Relaxed point defects in Hg2ZnSe3 (Cc)

Each is one defect in a periodic cell, named by the atoms that it adds and removes. Nearby atoms may have rearranged, and its site needn't be the most stable one. Unless it was free, the lattice is the bulk crystal's, which may come from another functional.

One Zn vacancy (Hg16Se24Zn7), relaxed in r2SCAN+rVV10:
47
Lattice="-6.0222 6.3553 6.8754 -6.0222 -6.3553 6.8754 26.6245 0 -13.7465" pbc="T T T"
Zn 21.802 1.03 -10.276
Se 18.517 -1.069 -7.593
Hg 16.991 0.958 -6.973
Se 13.312 -0.912 -4.423
Se 16.896 5.418 -4.42
Se 16.939 -3.35 -4.264
Se 9.818 1.042 -4.28
Se 17.105 1.092 -4.257
Se 13.268 3.053 -4.201
Hg 8.308 -1.065 -3.492
Hg 15.822 -1.095 -3.455
Hg 12.145 -3.098 -3.439
Zn 12.129 1.021 -3.447
Hg 15.813 3.193 -3.283
Se 8.45 -5.428 -0.989
Se 4.807 0.923 -0.979
Se 12.11 0.938 -0.98
Se 12.075 -3.035 -0.78
Se 8.63 -1.064 -0.827
Se 8.441 3.331 -0.815
Hg 11.008 3.241 -0.083
Hg 7.336 -3.222 0.038
Zn 3.643 -1.023 -0.014
Zn 10.951 -0.999 -0.008
Hg 7.284 1.08 0.028
Zn 7.281 5.342 -0.017
Se 3.602 -0.921 2.461
Se -0.081 -3.322 2.608
Se 0.116 1.114 2.624
Se 3.587 3.05 2.629
Se 7.421 1.058 2.668
Hg 2.451 -3.172 3.381
Hg -1.226 -1.04 3.42
Zn 2.428 1.04 3.409
Hg -1.114 3.391 3.427
Hg 6.001 -1.077 3.592
Se -4.934 0.763 5.885
Se -1.058 -1.102 6.083
Se -1.232 3.311 6.088
Se -4.709 5.273 6.093
Se -4.991 -2.823 6.16
Hg -5.943 -5.171 6.787
Hg -2.504 -3.283 6.807
Hg -2.512 1.061 6.779
Hg -5.943 2.98 6.787
Se -6.087 -0.878 9.171
Zn -7.187 0.967 10.297

One Se vacancy (Hg16Se23Zn8), loosely relaxed in r2SCAN+rVV10:
47
Lattice="-6.0222 6.3553 6.8754 -6.0222 -6.3553 6.8754 8.5578 6.3553 6.8797" pbc="T T T"
Hg -0.832 -0.291 3.068
Se -1.007 -1.008 5.752
Se -4.896 0.847 5.933
Se -1.264 3.315 6.103
Se 2.581 5.282 6.108
Se -4.777 5.385 6.125
Se -5.031 -3.263 6.24
Hg -2.375 0.969 6.835
Zn -2.457 5.354 6.841
Hg -5.882 3.114 6.943
Hg 1.305 3.12 6.892
Zn 4.876 5.345 6.961
Hg -6.027 -5.367 7.733
Se -2.423 -3.375 9.33
Se -5.995 -0.892 9.323
Se -2.429 5.343 9.323
Se 4.95 5.396 9.432
Se -2.25 1.042 9.507
Se 1.379 7.41 9.534
Se 1.233 2.951 9.55
Se -6.232 3.173 9.565
Hg -3.481 -1.171 10.333
Zn -7.182 1.057 10.276
Hg -3.722 3.129 10.259
Hg 0.106 5.217 10.283
Hg -7.54 -2.664 10.397
Zn 0.041 0.975 10.388
Hg 3.794 3.217 10.398
Zn 3.686 7.248 10.352
Zn -3.087 7.339 10.442
Se 0.177 0.798 12.839
Se -7.236 0.897 12.752
Se -3.579 7.265 12.783
Se -3.582 3.346 12.936
Se 0.187 5.257 12.976
Se 0.064 9.73 12.974
Hg -8.421 3.2 13.386
Hg -1.008 2.978 13.608
Hg -4.755 1.122 13.727
Zn 2.515 5.233 13.731
Zn -4.812 5.312 13.681
Hg -1.017 7.483 13.777
Se -4.852 5.444 16.153
Se -1.268 2.939 16.344
Se -0.982 7.369 16.444
Hg -5.939 3.247 17.205
Hg -2.394 5.234 17.206

One Se vacancy (Hg16Se23Zn8, charge +2), relaxed in HSE06:
47
Lattice="-6.0222 6.3553 6.8754 -6.0222 -6.3553 6.8754 8.5578 6.3553 6.8797" pbc="T T T"
Hg -1.475 -1.516 3.61
Se -4.902 0.906 5.956
Se -4.837 -2.984 6.095
Se -1.061 -1.035 6.112
Se -1.207 3.329 6.14
Se -4.698 5.227 6.094
Se 2.607 5.301 6.109
Hg -2.442 1.115 6.835
Hg 1.368 3.148 6.869
Zn 4.929 5.31 6.889
Zn -2.375 5.368 6.897
Se -6 -0.929 9.351
Se -2.385 5.391 9.358
Se 4.855 5.469 9.356
Se -2.445 -3.314 9.482
Se -2.283 1.081 9.493
Se -6.019 3.013 9.482
Se 1.219 2.982 9.51
Se 1.378 7.446 9.529
Hg 0.156 5.244 10.241
Zn -7.179 1.022 10.289
Zn 0.01 0.994 10.303
Hg 3.723 3.248 10.283
Hg -3.514 -1.065 10.356
Hg -3.514 3.227 10.387
Zn 3.654 7.363 10.404
Hg -7.522 -2.651 10.489
Zn -3.003 7.352 10.545
Se -7.2 0.896 12.768
Se 0.028 0.912 12.775
Se -3.576 7.27 12.848
Se 0.188 5.302 12.927
Se -0.016 9.664 12.928
Se -3.601 3.317 12.995
Hg 2.585 1.09 13.173
Hg -8.296 3.064 13.706
Hg -1.04 3.148 13.673
Hg 2.465 9.455 13.698
Hg -4.743 1.079 13.754
Zn -4.746 5.309 13.763
Zn 2.457 5.316 13.774
Hg -1.072 7.428 13.838
Se -4.777 5.451 16.224
Se -1.198 2.961 16.349
Se -0.976 7.421 16.46
Hg -5.921 3.278 17.136
Hg -2.297 5.229 17.144

One Se vacancy (Hg16Se23Zn8), loosely relaxed in HSE06:
47
Lattice="-6.0222 6.3553 6.8754 -6.0222 -6.3553 6.8754 8.5578 6.3553 6.8797" pbc="T T T"
Hg -0.853 -0.319 3.093
Se -1.011 -1 5.778
Se -4.886 0.874 5.948
Se -1.252 3.297 6.093
Se 2.576 5.279 6.101
Se -4.775 5.358 6.122
Se -5.007 -3.246 6.225
Zn -2.442 5.347 6.838
Hg -2.38 0.976 6.851
Hg -5.9 3.121 6.936
Hg 1.297 3.132 6.89
Zn 4.883 5.334 6.959
Hg -6.017 -5.369 7.688
Se -2.415 -3.35 9.339
Se -5.99 -0.909 9.344
Se -2.417 5.332 9.33
Se 4.939 5.391 9.439
Se -2.261 1.042 9.507
Se 1.232 2.976 9.535
Se -6.199 3.162 9.543
Se 1.363 7.412 9.525
Hg -3.479 -1.166 10.341
Zn -7.187 1.06 10.272
Hg -3.719 3.123 10.263
Hg 0.102 5.225 10.279
Hg -7.551 -2.663 10.409
Zn 0.052 0.98 10.382
Hg 3.784 3.205 10.374
Zn -3.076 7.346 10.443
Zn 3.682 7.261 10.356
Se 0.157 0.823 12.844
Se -7.223 0.911 12.755
Se -3.569 7.289 12.793
Se -3.586 3.314 12.928
Se 0.178 5.255 12.959
Se 0.056 9.7 12.957
Hg -8.411 3.198 13.401
Hg -1.021 2.994 13.614
Hg -4.757 1.109 13.736
Zn 2.515 5.246 13.738
Zn -4.787 5.308 13.688
Hg -1.02 7.47 13.781
Se -4.84 5.416 16.17
Se -1.273 2.967 16.344
Se -1 7.364 16.429
Hg -5.949 3.234 17.202
Hg -2.401 5.244 17.215

As in place of one Se atom (AsHg16Se23Zn8, charge +1), relaxed in r2SCAN+rVV10:
48
Lattice="-6.0222 6.3553 6.8754 -6.0222 -6.3553 6.8754 8.5578 6.3553 6.8797" pbc="T T T"
As 0.546 1.021 3.216
Hg -1.047 -0.945 3.371
Hg -0.962 3.052 3.386
Se 1.811 0.95 5.431
Se -4.907 0.862 5.942
Se -1.408 3.353 6.049
Se -1.272 -1.163 6.087
Se 2.543 5.224 6.113
Se -4.92 -3.009 6.174
Se -4.76 5.276 6.162
Hg -2.381 1.069 6.892
Hg -5.994 3.04 6.941
Hg 1.084 3.141 6.875
Zn -2.431 5.349 6.92
Zn 4.825 5.334 6.944
Se -2.206 5.285 9.341
Se -6.118 -0.924 9.377
Se 4.956 5.488 9.381
Se -2.253 -3.186 9.541
Se 1.339 2.905 9.5
Se 1.458 7.46 9.533
Se -2.271 1.089 9.557
Se -6.131 2.995 9.576
Zn -3.044 7.366 10.031
Hg 0.338 5.203 10.211
Hg -3.651 -1.035 10.316
Zn 0.02 1.005 10.32
Hg -3.609 3.244 10.338
Zn -7.255 0.987 10.371
Hg 3.862 3.33 10.375
Zn 3.735 7.367 10.378
Se -7.224 0.84 12.811
Se -0.102 0.94 12.792
Se 0.149 5.236 12.92
Se 0.058 9.825 12.869
Se -3.704 3.406 12.985
Hg 2.436 1.087 13.314
Hg -4.699 1.078 13.722
Zn -5.006 5.358 13.671
Hg -8.373 2.96 13.781
Hg -1.217 3.151 13.847
Zn 2.431 5.343 13.812
Hg -0.558 7.535 13.837
Se -4.667 5.601 16.122
Se -0.995 7.437 16.437
Se -1.052 2.966 16.47
Hg -5.701 3.384 17.037
Hg -2.197 5.199 17.196

As in place of one Se atom (AsHg32Se47Zn16, charge -1), relaxed in r2SCAN+rVV10:
96
Lattice="4.7545 0 -13.7529 -14.58 0 -0.0043 -7.29 12.7106 -0.0021" pbc="T T T"
Hg -13.491 7.406 -13.756
Hg -2.567 1.093 -13.747
Hg -6.242 3.093 -13.738
Hg 1.154 3.059 -13.701
Hg -6.177 7.438 -13.749
Hg -9.804 9.462 -13.736
Hg -2.449 9.498 -13.73
Zn -6.183 11.706 -13.748
Hg -9.939 1.087 -13.56
Se -9.92 5.445 -11.315
Se -2.542 5.455 -11.302
Se -13.453 11.783 -11.317
Se -6.195 11.801 -11.296
As -9.544 1.084 -11.075
Se -2.383 1.081 -11.091
Se -6.189 3.043 -11.085
Se 1.076 3.04 -11.059
Se -6.055 7.395 -11.09
Se -13.339 7.482 -11.097
Se -9.843 9.367 -11.087
Se -2.648 9.37 -11.087
Hg -3.633 11.803 -10.406
Zn -7.276 1.006 -10.313
Zn -0.064 1.015 -10.329
Hg -10.893 3.072 -10.344
Hg -3.667 3.272 -10.307
Hg -7.485 5.256 -10.336
Hg -0.064 5.307 -10.321
Zn -3.744 7.342 -10.318
Zn -11.025 7.38 -10.328
Hg -7.296 9.614 -10.32
Hg -14.715 9.651 -10.326
Hg -10.997 11.619 -10.316
Se -0.079 0.897 -7.871
Se -11.048 7.274 -7.872
Se -3.767 7.253 -7.862
Se -7.395 0.907 -7.85
Se -3.764 3.327 -7.651
Se -11.102 3.377 -7.666
Se -14.532 5.291 -7.659
Se -7.226 5.254 -7.671
Se -14.71 9.704 -7.66
Se -7.427 9.675 -7.664
Se -18.169 11.591 -7.685
Se -10.862 11.653 -7.656
Hg -12.154 1.062 -6.917
Hg -8.589 3.092 -6.894
Hg -1.222 3.078 -6.889
Zn -4.915 5.328 -6.88
Zn -12.228 5.372 -6.872
Hg -15.882 7.45 -6.879
Hg -8.574 7.403 -6.889
Hg -12.171 9.474 -6.889
Hg -4.901 9.454 -6.86
Zn -15.877 11.701 -6.878
Zn -8.544 11.697 -6.894
Hg -4.954 1.084 -6.845
Se -4.947 5.445 -4.426
Se -12.226 5.483 -4.425
Se -15.88 11.813 -4.421
Se -8.574 11.792 -4.441
Se -12.058 1.084 -4.244
Se -4.765 1.084 -4.201
Se -8.608 3.019 -4.228
Se -1.306 3.027 -4.235
Se -15.708 7.435 -4.219
Se -8.423 7.438 -4.226
Se -12.251 9.39 -4.229
Se -4.961 9.356 -4.212
Zn -2.436 1.011 -3.473
Hg -13.342 3.271 -3.456
Zn -9.759 1.022 -3.433
Hg -6.088 3.261 -3.415
Hg -9.763 5.276 -3.426
Hg -2.481 5.274 -3.424
Zn -13.397 7.392 -3.437
Zn -6.118 7.359 -3.433
Hg -17.01 9.62 -3.428
Hg -9.726 9.618 -3.408
Hg -13.418 11.639 -3.426
Hg -6.104 11.634 -3.442
Se -9.784 0.921 -0.981
Se -2.482 0.9 -1.02
Se -13.407 7.285 -0.987
Se -6.14 7.262 -0.982
Se -13.48 3.328 -0.823
Se -6.135 3.343 -0.767
Se -16.888 5.261 -0.779
Se -9.615 5.257 -0.773
Se -17.086 9.682 -0.78
Se -9.774 9.699 -0.764
Se -13.254 11.642 -0.774
Se -20.549 11.672 -0.81
Zn -7.304 5.34 -0.002
Zn -14.554 5.353 -0.015
Zn -18.245 11.696 -0.034

As in place of one Se atom (AsHg32Se47Zn16, atomic moments summing to 0.7 μB), relaxed in r2SCAN+rVV10:
96
Lattice="4.7545 0 -13.7529 -14.58 0 -0.0043 -7.29 12.7106 -0.0021" pbc="T T T"
Hg -13.508 7.395 -13.754
Hg -2.581 1.09 -13.745
Hg 1.15 3.07 -13.685
Zn -9.811 5.335 -13.746
Hg -9.81 9.444 -13.73
Hg -10.002 0.998 -13.556
Se -9.918 5.424 -11.282
Se -2.536 5.459 -11.326
Se -13.43 11.779 -11.322
Se -6.253 11.784 -11.31
As -9.542 1.042 -11.06
Se -2.391 1.086 -11.092
Se -6.2 3.047 -11.096
Se -6.034 7.39 -11.105
Se -13.344 7.473 -11.097
Se -9.841 9.345 -11.081
Se -2.619 9.383 -11.118
Se 1.096 3.036 -11.044
Hg -3.735 11.747 -10.448
Zn -7.253 0.994 -10.312
Zn -0.078 1.033 -10.318
Hg -10.866 3.046 -10.316
Hg -3.671 3.282 -10.314
Hg -7.471 5.268 -10.325
Hg -0.072 5.302 -10.306
Zn -3.723 7.35 -10.332
Zn -11.038 7.368 -10.304
Hg -7.302 9.555 -10.283
Hg -14.687 9.652 -10.313
Hg -10.977 11.611 -10.302
Se -0.083 0.893 -7.86
Se -3.751 7.267 -7.878
Se -7.375 0.924 -7.847
Se -11.053 7.278 -7.846
Se -3.752 3.33 -7.661
Se -11.091 3.369 -7.65
Se -7.211 5.268 -7.671
Se -14.707 9.698 -7.655
Se -18.151 11.638 -7.73
Se -14.535 5.294 -7.648
Se -7.423 9.668 -7.643
Se -10.867 11.655 -7.648
Hg -12.179 1.066 -6.872
Hg -8.568 3.116 -6.88
Hg -1.216 3.082 -6.878
Zn -4.893 5.333 -6.9
Zn -12.23 5.365 -6.861
Hg -15.884 7.448 -6.854
Hg -8.584 7.387 -6.868
Hg -12.173 9.489 -6.858
Hg -4.877 9.477 -6.91
Zn -15.857 11.707 -6.894
Zn -8.549 11.69 -6.893
Hg -4.938 1.098 -6.823
Se -4.938 5.44 -4.451
Se -12.241 5.45 -4.404
Se -15.892 11.811 -4.437
Se -8.588 11.783 -4.441
Se -4.941 9.372 -4.258
Se -12.055 1.088 -4.22
Se -4.769 1.078 -4.189
Se -8.594 3.033 -4.225
Se -1.31 3.03 -4.226
Se -15.711 7.434 -4.207
Se -8.418 7.444 -4.221
Se -12.255 9.375 -4.209
Zn -2.433 1.014 -3.482
Zn -6.092 7.366 -3.494
Hg -6.12 11.618 -3.483
Zn -9.741 1.032 -3.441
Hg -13.366 3.251 -3.388
Hg -6.074 3.268 -3.416
Hg -9.768 5.286 -3.445
Hg -2.496 5.278 -3.417
Zn -13.4 7.37 -3.429
Hg -17.006 9.616 -3.415
Hg -9.732 9.609 -3.397
Hg -13.439 11.631 -3.442
Se -9.784 0.932 -0.991
Se -2.516 0.89 -1.023
Se -13.411 7.253 -0.974
Se -6.131 7.255 -1.034
Se -6.131 3.331 -0.772
Se -16.89 5.256 -0.776
Se -9.606 5.265 -0.792
Se -17.091 9.674 -0.777
Se -9.761 9.694 -0.757
Se -13.284 11.627 -0.788
Se -20.534 11.674 -0.836
Se -13.505 3.279 -0.747
Hg -10.973 3.122 -0.004
Zn -7.287 5.336 -0.032
Hg -10.931 7.439 -0.014
Hg -7.166 9.485 -0.019
Zn -18.231 11.699 -0.04
Zn -10.972 11.682 -0.022
